Relaxed surfaces of CrFeP2O8 (C2/m)

Miller indices refer to the conventional cell with roughly a = 7.8 Å, b = 5.2 Å, c = 6.2 Å, beta = 90.2°. A slab's termination, or an adsorbate's site, needn't be the most stable one. Unless it was free, the lattice is the bulk crystal's, which may come from another functional.

A (112) slab with OH added as an adsorbate (Cr8Fe8HO65P16, net moment 0.7 μB), relaxed in r2SCAN+U with the first 24 atoms held:
98
Lattice="9.3794 0 0 -1.158 10.6409 0 0 0 25.3207" pbc="T T F"
O 3.184 9.034 6.277
O 7.881 9.034 6.271
O 0.295 7.157 6.63
O 4.983 7.161 6.628
O 4.165 1.696 7.149
O 0.219 4.159 7.089
O 4.911 4.16 7.088
P 3.7 7.849 7.1
P 8.391 7.849 7.097
O 8.853 1.696 7.15
O 2.756 6.689 7.406
O 7.442 6.692 7.401
Fe 1.164 5.711 7.554
Fe 5.852 5.714 7.554
Cr 3.539 10.53 7.703
Cr 8.227 10.531 7.703
P 4.229 3.032 7.922
P 8.917 3.032 7.924
O 1.69 0.508 8.315
O 6.382 0.509 8.316
O 2.809 3.554 8.278
O 7.498 3.553 8.279
O -0.612 8.663 8.404
O 4.08 8.663 8.406
O 0.31 2.802 9.218
O 5.011 2.802 9.211
O 2.651 10.538 9.443
O 7.338 10.55 9.448
O 1.196 5.486 9.583
O 5.893 5.485 9.582
P 2.32 0.324 9.691
P 7.004 0.341 9.703
O 2.002 7.812 9.879
O 6.686 7.811 9.885
Cr 1.868 3.543 9.978
Cr 6.557 3.547 9.995
Fe 3.612 8.803 10.316
Fe 8.284 8.816 10.312
O 2.354 1.649 10.505
O 7.031 1.656 10.533
O 0.494 9.914 10.544
O 5.182 9.92 10.547
P 1.301 6.691 10.61
P 5.99 6.684 10.618
O 3.422 4.278 10.831
O 8.117 4.296 10.925
O -0.159 7.118 10.976
O 4.529 7.113 10.981
O 0.888 3.412 11.835
O 5.571 3.438 11.82
O 2.004 6.27 11.882
O 6.689 6.263 11.883
P 4.097 3.923 12.142
P 8.808 3.853 12.184
O 0.247 0.631 12.296
O 4.934 0.621 12.325
O 3.084 8.87 12.294
O 7.734 8.893 12.301
Fe 1.845 1.739 12.527
Fe 6.44 1.801 12.605
O 3.409 2.768 12.848
Cr 3.553 6.929 12.849
Cr 8.236 6.977 12.825
O 8.093 2.736 12.918
O 4.185 5.136 13.071
P 3.101 10.183 13.143
P 7.787 10.221 13.136
O -0.444 5.053 13.221
O 7.46 0.018 13.393
O 1.612 10.603 13.371
O 5.059 7.613 13.645
O 0.385 7.735 13.585
O 1.457 1.874 14.454
O 7.285 6.934 14.481
O 2.577 7.005 14.476
O -0.961 10.004 14.501
O 3.732 9.95 14.503
O 6.017 1.872 14.573
P 5.88 7.385 14.948
P 1.175 7.51 14.882
Cr 0.72 10.638 15.128
Cr 5.435 10.583 15.128
Fe -0.254 4.736 15.246
O 7.587 3.713 15.439
O 3.191 3.491 15.511
O 0.501 6.383 15.708
O 1.239 8.821 15.672
O 5.929 8.753 15.653
P 1.988 2.613 15.763
O 5.294 6.281 15.822
P 6.689 2.546 15.856
O 0.815 3.498 16.201
O 7.381 1.275 16.397
Fe 4.449 4.651 16.419
O 2.268 1.334 16.582
O 5.63 3.139 16.762
O 3.642 5.094 17.962
H 3.685 5.993 18.301

A (112) slab with O added as an adsorbate (Cr8Fe8O65P16), relaxed in r2SCAN+U with the first 24 atoms held:
97
Lattice="9.3794 0 0 -1.158 10.6409 0 0 0 25.3207" pbc="T T F"
O 3.184 9.034 6.277
O 7.881 9.034 6.271
O 0.295 7.157 6.63
O 4.983 7.161 6.628
O 4.165 1.696 7.149
O 0.219 4.159 7.089
O 4.911 4.16 7.088
P 3.7 7.849 7.1
P 8.391 7.849 7.097
O 8.853 1.696 7.15
O 2.756 6.689 7.406
O 7.442 6.692 7.401
Fe 1.164 5.711 7.554
Fe 5.852 5.714 7.554
Cr 3.539 10.53 7.703
Cr 8.227 10.531 7.703
P 4.229 3.032 7.922
P 8.917 3.032 7.924
O 1.69 0.508 8.315
O 6.382 0.509 8.316
O 2.809 3.554 8.278
O 7.498 3.553 8.279
O -0.612 8.663 8.404
O 4.08 8.663 8.406
O 0.315 2.802 9.216
O 5.004 2.804 9.215
O 2.644 10.54 9.445
O 7.342 10.542 9.445
O 1.189 5.479 9.574
O 5.887 5.479 9.571
P 2.314 0.329 9.697
P 7.01 0.322 9.69
O 1.989 7.807 9.887
O 6.684 7.807 9.888
Cr 1.867 3.547 9.994
Cr 6.559 3.552 9.983
Fe 3.601 8.795 10.309
Fe 8.288 8.803 10.31
O 2.346 1.648 10.533
O 7.046 1.647 10.512
O 0.481 9.921 10.548
O 5.188 9.908 10.538
P 1.292 6.677 10.614
P 5.985 6.676 10.612
O 3.427 4.275 10.931
O 8.128 4.261 10.92
O -0.176 7.111 10.963
O 4.517 7.101 10.958
O 5.578 3.419 11.849
O 0.888 3.409 11.893
O 1.978 6.233 11.872
O 6.673 6.238 11.872
O 4.919 0.605 12.239
P 4.114 3.846 12.193
P 8.795 3.84 12.197
O 0.237 0.64 12.343
O 3.072 8.861 12.294
O 7.759 8.893 12.312
Fe 6.494 1.723 12.498
Fe 1.833 1.705 12.567
Cr 3.542 6.955 12.813
Cr 8.236 6.978 12.804
O 3.414 2.736 12.951
O 8.085 2.736 12.951
P 3.082 10.204 13.096
O -0.533 5.074 13.202
O 4.201 5.056 13.22
P 7.784 10.205 13.167
O 1.597 10.61 13.315
O 6.286 10.625 13.377
O 0.419 7.686 13.603
O 5.11 7.679 13.604
O 5.971 1.841 14.376
O 2.597 6.845 14.533
O -0.985 10.002 14.538
O 3.713 10.019 14.477
O 1.51 1.811 14.612
O 7.282 6.868 14.563
P 1.183 7.415 14.901
P 5.86 7.469 14.913
Cr 6.533 0.02 15.112
Fe 4.06 4.927 15.23
Fe 8.566 5.023 15.187
Cr 0.755 10.542 15.188
O 7.038 3.931 15.42
O 2.394 4.078 15.438
O 5.962 8.819 15.64
P 6.16 2.71 15.687
P 1.481 2.904 15.714
O 0.443 6.326 15.722
O 1.312 8.727 15.677
O 5.155 6.373 15.762
O 0.09 3.455 15.915
O 4.795 3.321 16.027
O 6.656 1.567 16.577
O 2.23 0.681 16.828
O 1.886 2.072 17.032

A (112) slab with O added as an adsorbate (Cr8Fe8O65P16, net moment 0.3 μB), relaxed in r2SCAN+U with the first 24 atoms held:
97
Lattice="9.3794 0 0 -1.158 10.6409 0 0 0 25.3207" pbc="T T F"
O 3.184 9.034 6.277
O 7.881 9.034 6.271
O 0.295 7.157 6.63
O 4.983 7.161 6.628
O 4.165 1.696 7.149
O 0.219 4.159 7.089
O 4.911 4.16 7.088
P 3.7 7.849 7.1
P 8.391 7.849 7.097
O 8.853 1.696 7.15
O 2.756 6.689 7.406
O 7.442 6.692 7.401
Fe 1.164 5.711 7.554
Fe 5.852 5.714 7.554
Cr 3.539 10.53 7.703
Cr 8.227 10.531 7.703
P 4.229 3.032 7.922
P 8.917 3.032 7.924
O 1.69 0.508 8.315
O 6.382 0.509 8.316
O 2.809 3.554 8.278
O 7.498 3.553 8.279
O -0.612 8.663 8.404
O 4.08 8.663 8.406
O 0.309 2.802 9.218
O 5.011 2.802 9.21
O 2.65 10.538 9.443
O 7.338 10.55 9.448
O 1.195 5.486 9.583
O 5.892 5.485 9.582
P 2.32 0.325 9.691
P 7.004 0.341 9.703
O 2.001 7.812 9.878
O 6.686 7.812 9.885
Cr 1.868 3.543 9.977
Cr 6.558 3.547 9.995
Fe 3.612 8.804 10.316
Fe 8.284 8.817 10.313
O 2.354 1.649 10.506
O 7.031 1.656 10.533
O 0.493 9.914 10.544
O 5.182 9.92 10.547
P 1.301 6.691 10.609
P 5.99 6.684 10.617
O 3.422 4.277 10.83
O 8.117 4.296 10.925
O -0.159 7.118 10.975
O 4.528 7.114 10.98
O 0.888 3.412 11.835
O 5.572 3.438 11.82
O 2.005 6.27 11.881
O 6.689 6.263 11.882
P 4.098 3.924 12.141
P 8.808 3.852 12.184
O 0.248 0.632 12.298
O 4.933 0.621 12.325
O 3.081 8.871 12.294
O 7.734 8.894 12.302
Fe 1.846 1.741 12.527
Fe 6.44 1.8 12.605
O 3.41 2.77 12.85
Cr 3.552 6.93 12.848
Cr 8.237 6.976 12.824
O 8.092 2.736 12.918
O 4.186 5.137 13.069
P 3.101 10.183 13.143
P 7.788 10.222 13.138
O -0.444 5.052 13.222
O 7.461 0.017 13.397
O 1.613 10.608 13.375
O 5.06 7.61 13.641
O 0.385 7.736 13.584
O 1.461 1.882 14.455
O 7.286 6.929 14.481
O 2.577 7.006 14.473
O 3.733 9.947 14.502
O -0.959 10.005 14.503
O 6.015 1.868 14.572
P 5.88 7.379 14.945
P 1.175 7.513 14.881
Cr 1.88 -0.001 15.13
Cr 5.434 10.577 15.132
Fe -0.257 4.742 15.249
O 7.588 3.709 15.435
O 3.193 3.509 15.516
O 0.502 6.386 15.706
O 5.926 8.744 15.653
O 1.24 8.826 15.667
P 1.992 2.62 15.763
O 5.293 6.266 15.809
P 6.689 2.544 15.852
O 0.819 3.504 16.202
O 7.38 1.275 16.398
Fe 4.456 4.656 16.427
O 2.281 1.345 16.581
O 5.625 3.14 16.754
O 3.686 5.089 17.972

A (112) slab with O2H added as an adsorbate (Cr8Fe8HO66P16, net moment 3 μB), relaxed in r2SCAN+U with the first 24 atoms held:
99
Lattice="9.3794 0 0 -1.158 10.6409 0 0 0 25.3207" pbc="T T F"
O 3.184 9.034 6.277
O 7.881 9.034 6.271
O 0.295 7.157 6.63
O 4.983 7.161 6.628
O 4.165 1.696 7.149
O 0.219 4.159 7.089
O 4.911 4.16 7.088
P 3.7 7.849 7.1
P 8.391 7.849 7.097
O 8.853 1.696 7.15
O 2.756 6.689 7.406
O 7.442 6.692 7.401
Fe 1.164 5.711 7.554
Fe 5.852 5.714 7.554
Cr 3.539 10.53 7.703
Cr 8.227 10.531 7.703
P 4.229 3.032 7.922
P 8.917 3.032 7.924
O 1.69 0.508 8.315
O 6.382 0.509 8.316
O 2.809 3.554 8.278
O 7.498 3.553 8.279
O -0.612 8.663 8.404
O 4.08 8.663 8.406
O 0.316 2.809 9.217
O 5.004 2.806 9.216
O 2.65 10.536 9.443
O 7.34 10.54 9.445
O 1.193 5.479 9.572
O 5.886 5.481 9.579
P 2.318 0.32 9.69
P 7.009 0.324 9.692
O 1.995 7.802 9.899
O 6.681 7.804 9.896
Cr 1.874 3.558 9.988
Cr 6.553 3.559 9.989
Fe 3.602 8.793 10.314
Fe 8.293 8.79 10.312
O 2.347 1.645 10.509
O 7.039 1.65 10.514
O 0.495 9.909 10.542
O 5.184 9.912 10.543
P 1.291 6.671 10.62
P 5.983 6.675 10.626
O 3.428 4.287 10.942
O 8.113 4.285 10.945
O -0.174 7.101 10.97
O 4.512 7.103 10.968
O 0.882 3.417 11.857
O 5.571 3.431 11.861
O 1.972 6.221 11.879
O 6.662 6.24 11.891
P 8.795 3.839 12.205
P 4.097 3.854 12.22
O 0.209 0.586 12.267
O 4.916 0.597 12.264
O 3.046 8.864 12.318
O 7.743 8.856 12.305
Fe 1.787 1.721 12.491
Fe 6.477 1.749 12.498
Cr 3.541 6.934 12.815
Cr 8.225 6.956 12.842
O 3.403 2.689 12.896
O 8.101 2.709 12.936
P 3.084 10.198 13.121
P 7.764 10.183 13.13
O -0.504 5.024 13.266
O 4.178 5.053 13.252
O 1.59 10.615 13.357
O 6.285 10.624 13.391
O 0.447 7.636 13.616
O 5.066 7.745 13.581
O 1.256 1.779 14.393
O 5.998 1.91 14.386
O 7.279 7.033 14.532
O -0.962 9.962 14.494
O 3.688 10.053 14.517
O 2.614 6.805 14.589
P 1.183 7.398 14.925
P 5.849 7.532 14.872
Cr 6.511 0.068 15.125
O 2.508 3.858 15.118
Cr 0.723 10.592 15.089
Fe -0.473 4.721 15.277
Fe 3.922 5.071 15.323
O 7.29 3.825 15.54
P 1.712 2.663 15.627
P 6.192 2.769 15.707
O 5.183 6.403 15.715
O 1.291 8.753 15.659
O 5.897 8.87 15.651
O 0.468 6.3 15.764
O 4.915 3.532 16.019
O 0.431 3.292 16.204
O 2.348 1.534 16.447
O 6.534 1.564 16.61
O 3.249 5.387 17.149
O 4.183 5.331 18.084
H 3.705 5.603 18.892

A (112) slab with O2H added as an adsorbate (Cr8Fe8HO66P16, net moment 1 μB), relaxed in r2SCAN+U with the first 24 atoms held:
99
Lattice="9.3794 0 0 -1.158 10.6409 0 0 0 25.3207" pbc="T T F"
O 3.184 9.034 6.277
O 7.881 9.034 6.271
O 0.295 7.157 6.63
O 4.983 7.161 6.628
O 4.165 1.696 7.149
O 0.219 4.159 7.089
O 4.911 4.16 7.088
P 3.7 7.849 7.1
P 8.391 7.849 7.097
O 8.853 1.696 7.15
O 2.756 6.689 7.406
O 7.442 6.692 7.401
Fe 1.164 5.711 7.554
Fe 5.852 5.714 7.554
Cr 3.539 10.53 7.703
Cr 8.227 10.531 7.703
P 4.229 3.032 7.922
P 8.917 3.032 7.924
O 1.69 0.508 8.315
O 6.382 0.509 8.316
O 2.809 3.554 8.278
O 7.498 3.553 8.279
O -0.612 8.663 8.404
O 4.08 8.663 8.406
O 0.316 2.808 9.216
O 5.002 2.807 9.217
O 2.65 10.537 9.443
O 7.338 10.541 9.445
O 1.198 5.478 9.577
O 5.883 5.478 9.577
P 2.319 0.32 9.69
P 7.007 0.326 9.693
O 1.998 7.802 9.896
O 6.68 7.8 9.891
Cr 1.873 3.555 9.989
Cr 6.553 3.558 9.988
Fe 3.606 8.79 10.314
Fe 8.29 8.791 10.306
O 2.348 1.644 10.513
O 7.035 1.651 10.517
O 0.494 9.907 10.541
O 5.183 9.914 10.545
P 1.296 6.673 10.622
P 5.982 6.673 10.623
O 3.423 4.293 10.947
O 8.115 4.284 10.937
O -0.173 7.102 10.963
O 4.515 7.102 10.972
O 0.882 3.408 11.855
O 5.565 3.431 11.865
O 1.974 6.234 11.886
O 6.665 6.236 11.886
P 8.796 3.84 12.198
P 4.093 3.858 12.221
O 0.207 0.592 12.257
O 4.906 0.606 12.274
O 3.057 8.866 12.311
O 7.724 8.862 12.287
Fe 1.791 1.715 12.501
Fe 6.469 1.751 12.505
Cr 3.539 6.948 12.833
Cr 8.232 6.963 12.822
O 3.393 2.702 12.909
O 8.092 2.716 12.93
P 3.084 10.195 13.127
P 7.756 10.188 13.112
O -0.486 5.034 13.246
O 4.175 5.043 13.272
O 1.591 10.607 13.368
O 6.274 10.635 13.369
O 0.422 7.686 13.598
O 5.087 7.729 13.604
O 1.253 1.777 14.401
O 5.984 1.901 14.414
O 7.3 7.019 14.527
O -0.991 9.962 14.48
O 3.71 10.026 14.508
O 2.605 6.914 14.563
P 1.177 7.448 14.9
P 5.895 7.552 14.878
Cr 6.54 0.054 15.11
Cr 0.688 10.581 15.099
O 2.599 3.729 15.287
Fe -0.436 4.754 15.26
O 7.318 3.852 15.449
Fe 4.078 4.883 15.397
P 1.667 2.6 15.686
P 6.334 2.718 15.728
O 0.484 6.323 15.727
O 1.246 8.781 15.674
O 5.939 8.885 15.658
O 5.225 6.452 15.771
O 0.403 3.3 16.196
O 5.065 3.423 16.198
O 2.207 1.429 16.515
O 6.822 1.518 16.557
H 4.501 6.839 17.031
O 3.23 5.543 17.215
O 3.771 6.613 17.735

A (112) slab with OH added as an adsorbate (Cr8Fe8HO65P16, net moment 1 μB), relaxed in r2SCAN+U with the first 24 atoms held:
98
Lattice="9.3794 0 0 -1.158 10.6409 0 0 0 25.3207" pbc="T T F"
O 3.184 9.034 6.277
O 7.881 9.034 6.271
O 0.295 7.157 6.63
O 4.983 7.161 6.628
O 4.165 1.696 7.149
O 0.219 4.159 7.089
O 4.911 4.16 7.088
P 3.7 7.849 7.1
P 8.391 7.849 7.097
O 8.853 1.696 7.15
O 2.756 6.689 7.406
O 7.442 6.692 7.401
Fe 1.164 5.711 7.554
Fe 5.852 5.714 7.554
Cr 3.539 10.53 7.703
Cr 8.227 10.531 7.703
P 4.229 3.032 7.922
P 8.917 3.032 7.924
O 1.69 0.508 8.315
O 6.382 0.509 8.316
O 2.809 3.554 8.278
O 7.498 3.553 8.279
O -0.612 8.663 8.404
O 4.08 8.663 8.406
O 0.314 2.796 9.215
O 5.006 2.8 9.212
O 2.64 10.548 9.449
O 7.34 10.541 9.448
O 1.187 5.479 9.563
O 5.879 5.489 9.561
P 2.307 0.348 9.708
P 7.008 0.322 9.691
O 1.978 7.818 9.879
O 6.687 7.822 9.882
Cr 1.868 3.53 9.998
Cr 6.561 3.549 9.976
Fe 3.575 8.826 10.305
Fe 8.296 8.814 10.309
O 7.046 1.646 10.514
O 5.179 9.915 10.545
O 2.343 1.653 10.551
P 1.289 6.677 10.597
P 5.978 6.691 10.591
O 0.479 9.929 10.555
O 3.434 4.266 10.908
O 8.137 4.251 10.895
O -0.18 7.107 10.949
O 4.512 7.127 10.934
O 5.59 3.406 11.827
O 1.991 6.229 11.844
O 0.89 3.412 11.916
O 6.655 6.243 11.853
P 8.79 3.839 12.182
P 4.132 3.85 12.167
O 4.916 0.598 12.282
O 3.045 8.873 12.319
O 7.786 8.909 12.329
O 0.295 0.647 12.412
Fe 6.499 1.718 12.501
Fe 1.837 1.75 12.726
Cr 3.565 6.955 12.762
Cr 8.217 6.971 12.769
O 8.077 2.737 12.939
O 3.442 2.752 12.95
O 4.245 5.078 13.161
O 8.794 5.084 13.168
P 3.098 10.197 13.152
P 7.828 10.203 13.209
O 6.338 10.639 13.424
O 0.431 7.629 13.55
O 1.63 10.623 13.469
O 5.11 7.702 13.586
O 5.994 1.843 14.382
O 2.615 6.755 14.468
O 7.264 6.85 14.545
O 3.763 9.991 14.515
O -0.93 9.963 14.578
O 1.579 1.826 14.742
P 1.188 7.277 14.822
P 5.843 7.475 14.903
Cr 6.553 0.041 15.144
Fe 8.419 5.037 15.134
O 2.273 4.234 15.176
Fe 3.984 4.976 15.161
Cr 0.814 10.314 15.308
O 6.904 3.96 15.523
O 1.383 8.583 15.605
O 5.984 8.819 15.636
P 6.034 2.719 15.703
P 1.441 3.068 15.675
O -0.017 3.486 15.676
O 0.416 6.26 15.668
O 5.123 6.39 15.741
O 4.634 3.305 15.925
O 6.474 1.574 16.626
O 2.185 0.25 16.772
O 1.86 2.711 17.12
H 2.048 1.74 17.229

A (112) slab with O added as an adsorbate (Cr8Fe8O65P16, net moment 2 μB), relaxed in r2SCAN+U with the first 24 atoms held:
97
Lattice="9.3794 0 0 -1.158 10.6409 0 0 0 25.3207" pbc="T T F"
O 3.184 9.034 6.277
O 7.881 9.034 6.271
O 0.295 7.157 6.63
O 4.983 7.161 6.628
O 4.165 1.696 7.149
O 0.219 4.159 7.089
O 4.911 4.16 7.088
P 3.7 7.849 7.1
P 8.391 7.849 7.097
O 8.853 1.696 7.15
O 2.756 6.689 7.406
O 7.442 6.692 7.401
Fe 1.164 5.711 7.554
Fe 5.852 5.714 7.554
Cr 3.539 10.53 7.703
Cr 8.227 10.531 7.703
P 4.229 3.032 7.922
P 8.917 3.032 7.924
O 1.69 0.508 8.315
O 6.382 0.509 8.316
O 2.809 3.554 8.278
O 7.498 3.553 8.279
O -0.612 8.663 8.404
O 4.08 8.663 8.406
O 0.315 2.8 9.214
O 5.005 2.8 9.215
O 2.65 10.54 9.448
O 7.33 10.547 9.451
O 1.189 5.485 9.558
O 5.879 5.481 9.563
P 2.317 0.321 9.692
P 6.997 0.345 9.708
O 1.996 7.817 9.89
O 6.666 7.819 9.883
Cr 1.871 3.548 9.976
Cr 6.559 3.539 9.993
Fe 3.606 8.805 10.309
Fe 8.271 8.814 10.302
O 2.354 1.645 10.516
O 7.03 1.654 10.548
O 0.49 9.91 10.541
P 1.283 6.684 10.595
P 5.976 6.678 10.602
O 5.167 9.928 10.555
O 3.444 4.256 10.898
O 8.124 4.27 10.914
O -0.182 7.118 10.935
O 4.504 7.104 10.945
O 0.902 3.417 11.832
O 5.581 3.426 11.901
O 1.956 6.228 11.855
O 6.674 6.23 11.85
P 4.098 3.849 12.185
P 8.821 3.857 12.175
O 0.25 0.59 12.285
O 3.077 8.903 12.339
O 7.745 8.869 12.318
O 5 0.624 12.415
Fe 1.806 1.74 12.513
Fe 6.511 1.796 12.678
Cr 3.512 6.961 12.78
Cr 8.25 6.951 12.782
O 3.404 2.73 12.932
O 8.139 2.738 12.94
O -0.458 5.071 13.181
O 4.117 5.082 13.176
P 3.118 10.2 13.2
P 7.839 10.179 13.158
O 2.803 0.006 13.429
O 5.1 7.65 13.525
O 6.372 10.627 13.491
O 0.421 7.698 13.586
O 1.309 1.842 14.393
O 7.287 6.82 14.479
O 2.576 6.854 14.542
O -0.884 9.968 14.515
O 3.732 9.963 14.596
O 6.229 1.763 14.67
P 5.863 7.354 14.811
P 1.157 7.467 14.904
Cr 1.885 0.044 15.166
O 7.013 4.14 15.177
Fe 8.693 4.929 15.206
Fe 3.827 5.007 15.169
Cr 5.434 10.463 15.163
O 2.276 3.957 15.495
O 6.017 8.705 15.536
O 1.303 8.813 15.638
P 1.411 2.723 15.714
O 4.734 3.457 15.697
O 5.117 6.33 15.676
O 0.431 6.383 15.737
P 6.188 2.971 15.751
O 0.021 3.303 15.986
O 6.88 0.294 16.623
O 1.885 1.571 16.616
O 6.618 2.457 17.079

A (112) slab with O2H added as an adsorbate (Cr8Fe8HO66P16, net moment 1 μB), relaxed in r2SCAN+U with the first 24 atoms held:
99
Lattice="9.3794 0 0 -1.158 10.6409 0 0 0 25.3207" pbc="T T F"
O 3.184 9.034 6.277
O 7.881 9.034 6.271
O 0.295 7.157 6.63
O 4.983 7.161 6.628
O 4.165 1.696 7.149
O 0.219 4.159 7.089
O 4.911 4.16 7.088
P 3.7 7.849 7.1
P 8.391 7.849 7.097
O 8.853 1.696 7.15
O 2.756 6.689 7.406
O 7.442 6.692 7.401
Fe 1.164 5.711 7.554
Fe 5.852 5.714 7.554
Cr 3.539 10.53 7.703
Cr 8.227 10.531 7.703
P 4.229 3.032 7.922
P 8.917 3.032 7.924
O 1.69 0.508 8.315
O 6.382 0.509 8.316
O 2.809 3.554 8.278
O 7.498 3.553 8.279
O -0.612 8.663 8.404
O 4.08 8.663 8.406
O 0.31 2.806 9.219
O 5.009 2.802 9.213
O 2.651 10.544 9.446
O 7.338 10.536 9.442
O 1.201 5.482 9.57
O 5.867 5.481 9.58
P 2.315 0.32 9.692
P 7.01 0.329 9.693
O 1.994 7.813 9.904
O 6.675 7.797 9.88
Cr 1.868 3.552 9.983
Cr 6.558 3.554 9.992
Fe 3.593 8.821 10.321
Fe 8.291 8.78 10.302
O 2.343 1.643 10.517
O 7.048 1.653 10.519
O 0.498 9.9 10.536
O 5.181 9.922 10.549
P 1.295 6.674 10.616
P 5.97 6.68 10.618
O 3.439 4.268 10.901
O 8.114 4.288 10.952
O -0.174 7.087 10.966
O 4.507 7.129 10.971
O 0.894 3.436 11.859
O 5.578 3.414 11.868
O 1.989 6.232 11.872
O 6.641 6.239 11.886
O 0.221 0.581 12.228
P 4.105 3.844 12.178
P 8.804 3.846 12.21
O 4.942 0.638 12.306
O 7.723 8.837 12.256
O 3.074 8.911 12.356
Fe 1.786 1.723 12.509
Fe 6.526 1.722 12.535
Cr 8.212 6.937 12.832
Cr 3.534 6.988 12.806
O 3.391 2.736 12.923
O 8.131 2.705 12.94
P 7.788 10.162 13.084
O 4.174 5.084 13.174
P 3.129 10.24 13.189
O -0.532 5.021 13.283
O 2.787 0.021 13.405
O 6.328 10.596 13.415
O 0.424 7.615 13.599
O 5.063 7.754 13.635
O 1.229 1.786 14.393
O -0.868 9.871 14.388
O 6.188 1.894 14.461
O 7.256 6.945 14.549
O 2.584 6.808 14.567
O 3.751 10.114 14.565
P 1.152 7.391 14.916
P 5.839 7.458 14.909
Cr 0.712 10.599 15.112
Cr 6.637 0.096 15.247
Fe 3.887 5.035 15.151
O 2.358 3.918 15.265
Fe 8.804 4.728 15.324
O 1.271 8.743 15.647
P 1.593 2.659 15.667
O 7.186 3.863 15.743
O 5.119 6.377 15.739
O 5.957 8.795 15.721
P 6.11 2.766 15.783
O 4.786 3.505 15.843
O 0.435 6.294 15.754
O 0.271 3.235 16.195
O 8.327 0.43 16.273
O 2.243 1.539 16.481
H 7.114 9.245 16.537
O 6.213 1.598 16.758
O 7.689 10.037 16.91

A (112) slab with O2H added as an adsorbate (Cr8Fe8HO66P16, net moment 1 μB), relaxed in r2SCAN+U with the first 24 atoms held:
99
Lattice="9.3794 0 0 -1.158 10.6409 0 0 0 25.3207" pbc="T T F"
O 3.184 9.034 6.277
O 7.881 9.034 6.271
O 0.295 7.157 6.63
O 4.983 7.161 6.628
O 4.165 1.696 7.149
O 0.219 4.159 7.089
O 4.911 4.16 7.088
P 3.7 7.849 7.1
P 8.391 7.849 7.097
O 8.853 1.696 7.15
O 2.756 6.689 7.406
O 7.442 6.692 7.401
Fe 1.164 5.711 7.554
Fe 5.852 5.714 7.554
Cr 3.539 10.53 7.703
Cr 8.227 10.531 7.703
P 4.229 3.032 7.922
P 8.917 3.032 7.924
O 1.69 0.508 8.315
O 6.382 0.509 8.316
O 2.809 3.554 8.278
O 7.498 3.553 8.279
O -0.612 8.663 8.404
O 4.08 8.663 8.406
O 0.311 2.804 9.218
O 5.008 2.806 9.214
O 2.648 10.541 9.444
O 7.338 10.535 9.444
O 1.198 5.476 9.577
O 5.875 5.482 9.579
P 2.315 0.323 9.694
P 7.009 0.324 9.691
O 1.993 7.803 9.898
O 6.678 7.802 9.886
Cr 1.867 3.549 9.988
Cr 6.56 3.558 9.987
Fe 3.59 8.811 10.317
Fe 8.295 8.782 10.304
O 2.346 1.643 10.524
O 7.045 1.651 10.511
O 0.494 9.907 10.542
O 5.177 9.921 10.548
P 1.294 6.671 10.622
P 5.975 6.681 10.62
O 3.429 4.289 10.915
O 8.119 4.291 10.948
O -0.174 7.094 10.968
O 4.511 7.122 10.969
O 5.573 3.412 11.845
O 0.888 3.407 11.859
O 1.979 6.235 11.885
O 6.655 6.238 11.884
P 8.803 3.838 12.205
P 4.108 3.851 12.179
O 0.218 0.598 12.265
O 4.899 0.624 12.291
O 3.021 8.901 12.321
O 7.733 8.854 12.271
Fe 1.797 1.71 12.537
Fe 6.49 1.721 12.499
Cr 3.534 6.99 12.818
Cr 8.215 6.954 12.833
O 3.397 2.736 12.917
O 8.096 2.709 12.926
P 7.761 10.178 13.099
O 4.225 5.069 13.2
P 3.065 10.227 13.156
O -0.483 5.02 13.271
O 6.273 10.61 13.342
O 2.754 0.034 13.443
O 0.403 7.692 13.61
O 5.08 7.745 13.6
O 1.238 1.874 14.448
O 6.047 1.869 14.414
O 2.6 6.967 14.547
O 7.278 7.003 14.53
O -0.998 9.946 14.461
O 3.718 10.023 14.521
P 1.168 7.429 14.892
P 5.864 7.522 14.889
Cr 6.559 0.005 15.108
Cr 1.77 0.011 15.214
O 2.612 3.94 15.243
Fe 4.241 4.869 15.205
Fe -0.371 4.693 15.292
O 7.413 3.757 15.521
P 1.807 2.712 15.673
P 6.366 2.663 15.741
O 0.491 6.313 15.737
O 5.183 6.398 15.727
O 1.188 8.754 15.73
O 5.93 8.849 15.675
O 5.095 3.425 16.123
O 0.554 3.34 16.309
O 2.548 1.59 16.388
O 6.77 1.46 16.598
O -0.488 10.499 16.95
H 0.301 8.837 16.971
O -0.354 9.357 17.58
